Relaxed structures from a DFT study of the aqueous cleavage of the Ge-Si bond of Ge(OSiH3)3-SiH3 (a cluster model of SiGe under its native oxide) by HF; 3 further explicit waters

They can include metastable forms and fragments. Learned potentials proposed many of the starting structures.

The reactants' complex (1 F, 1 Ge, 19 H, 6 O and 4 Si atoms, singlet), relaxed in B3LYP-D4 in a continuum of water:
31
pbc="F F F"
Si -1.705 -0.335 -2.463
O -0.578 -0.805 -1.339
Ge -0.689 -0.994 0.45
O 0.227 0.426 1.056
Si 1.403 0.725 2.186
O -2.388 -0.539 0.781
Si -3.109 0.776 1.474
Si -0.085 -3.177 1.218
F 2.536 -1.698 0.436
O 0.181 2.672 -0.642
O 2.157 -0.761 -1.759
O 2.566 1.904 -1.767
H -2.211 1.025 -2.159
H -2.842 -1.286 -2.491
H -1.016 -0.332 -3.773
H 2.661 1.115 1.512
H 0.932 1.859 3.019
H 1.617 -0.459 3.049
H -2.614 0.979 2.858
H -4.565 0.508 1.501
H -2.844 2.003 0.683
H 0.595 -3.871 0.106
H 0.76 -3.032 2.42
H -1.37 -3.835 1.549
H 1.175 -0.798 -1.796
H 0.033 1.882 -0.082
H -0.576 2.699 -1.247
H 2.415 -1.292 -0.494
H 2.367 0.213 -1.757
H 1.716 2.242 -1.388
H 3.25 2.186 -1.14

The products' complex (1 F, 1 Ge, 19 H, 6 O and 4 Si atoms, singlet), relaxed in B3LYP-D4 in a continuum of water:
31
pbc="F F F"
Si -1.696 -1.834 2.512
O -0.475 -0.876 1.932
Ge 0.062 -0.54 0.276
O -0.51 0.848 -0.663
Si -1.498 0.941 -1.987
O 1.409 -1.502 -0.407
Si 1.405 -3.104 -0.86
Si -2.292 2.647 1.57
F -1.201 -1.68 -0.446
O 2.623 2.198 -0.587
O 1.363 0.732 1.082
O 2.681 0.151 -2.343
H -3.013 -1.426 1.973
H -1.452 -3.262 2.196
H -1.689 -1.649 3.983
H -2.91 0.67 -1.625
H -1.066 -0.008 -3.04
H -1.38 2.328 -2.493
H 0.771 -3.94 0.186
H 2.829 -3.482 -1.014
H 0.706 -3.293 -2.152
H -3.135 3.434 2.505
H -2.329 3.288 0.233
H -2.827 1.269 1.478
H 2.018 0.325 1.673
H 2.701 1.551 -1.336
H -0.901 2.62 2.077
H 2.06 2.916 -0.917
H 1.868 1.344 0.425
H 2.308 -0.478 -1.689
H 3.567 -0.188 -2.544

An intermediate (1 F, 1 Ge, 19 H, 6 O and 4 Si atoms, singlet), relaxed in B3LYP-D4 in a continuum of water:
31
pbc="F F F"
Si 2.303 -0.957 0.175
O 0.828 -0.99 0.931
Ge -0.857 -0.985 0.304
O -0.924 -1.894 -1.23
Si -1.032 -3.492 -1.616
O -0.014 0.604 -1.25
Si -0.143 0.391 -2.898
Si -2.363 0.798 0.774
F -1.432 -2.346 1.379
O 0.955 2.838 -0.356
O 0.72 0.326 3.396
O 1.278 2.792 2.332
H 3.245 -1.685 1.058
H 2.238 -1.63 -1.142
H 2.781 0.434 0.005
H -2.369 -4.038 -1.271
H 0.008 -4.281 -0.911
H -0.824 -3.595 -3.079
H -1.549 0.126 -3.272
H 0.299 1.659 -3.533
H 0.729 -0.709 -3.362
H -3.111 1.05 -0.478
H -3.27 0.371 1.863
H -1.554 1.967 1.173
H 1.034 1.927 2.747
H 0.359 1.479 -0.897
H 0.341 3.565 -0.541
H -0.189 0.231 3.719
H 0.757 -0.226 2.584
H 1.049 2.821 0.634
H 0.708 3.448 2.762

An intermediate (1 F, 1 Ge, 19 H, 6 O and 4 Si atoms, singlet), relaxed in B3LYP-D4 in a continuum of water:
31
pbc="F F F"
Si 0.036 1.415 2.828
O 0.956 1.349 1.481
Ge 0.58 0.853 -0.296
O 1.502 -0.723 -0.075
Si 2.671 -0.979 1.086
O -1.189 0.587 0.071
Si -2.506 0.98 -0.851
Si 1.512 2.734 -1.428
F 0.15 0.217 -2.15
O -0.856 -2.084 -2.815
O -0.016 -2.789 -0.533
O -1.714 -1.898 1.161
H 0.908 1.814 3.965
H -1.058 2.418 2.715
H -0.582 0.104 3.166
H 2.094 -1.177 2.436
H 3.656 0.126 1.106
H 3.349 -2.234 0.679
H -3.623 1.253 0.086
H -2.238 2.189 -1.665
H -2.9 -0.139 -1.742
H 0.436 3.375 -2.22
H 2.581 2.24 -2.329
H 2.073 3.705 -0.458
H 0.654 -2.036 -0.415
H -1.823 -2.008 -2.864
H -0.429 -2.612 -1.469
H -0.526 -1.157 -2.663
H -0.737 -2.557 0.165
H -1.439 -2.008 2.085
H -1.524 -0.955 0.942
